Relaxed crystal structures

K4TeS2 (R-3m), relaxed in r2SCAN+rVV10:
{"group": "R-3m", "cell": {"a": 5.296, "c": 28.544}, "sites": [["K", "6c", 0, 0, 0.208], ["K", "6c", 0, 0, 0.3881], ["Te", "3a", 0, 0, 0], ["S", "6c", 0, 0, 0.0983]]}

K4SCl2 (R-3m), relaxed in r2SCAN+rVV10:
{"group": "R-3m", "cell": {"a": 5.297, "c": 31.012}, "sites": [["K", "6c", 0, 0, 0.1117], ["K", "6c", 0, 0, 0.307], ["S", "3a", 0, 0, 0], ["Cl", "6c", 0, 0, 0.2116]]}

K4MgAs2 (R-3m), relaxed in r2SCAN+rVV10:
{"group": "R-3m", "cell": {"a": 5.795, "c": 27.567}, "sites": [["K", "6c", 0, 0, 0.2087], ["K", "6c", 0, 0, 0.398], ["Mg", "3a", 0, 0, 0], ["As", "6c", 0, 0, 0.089]]}
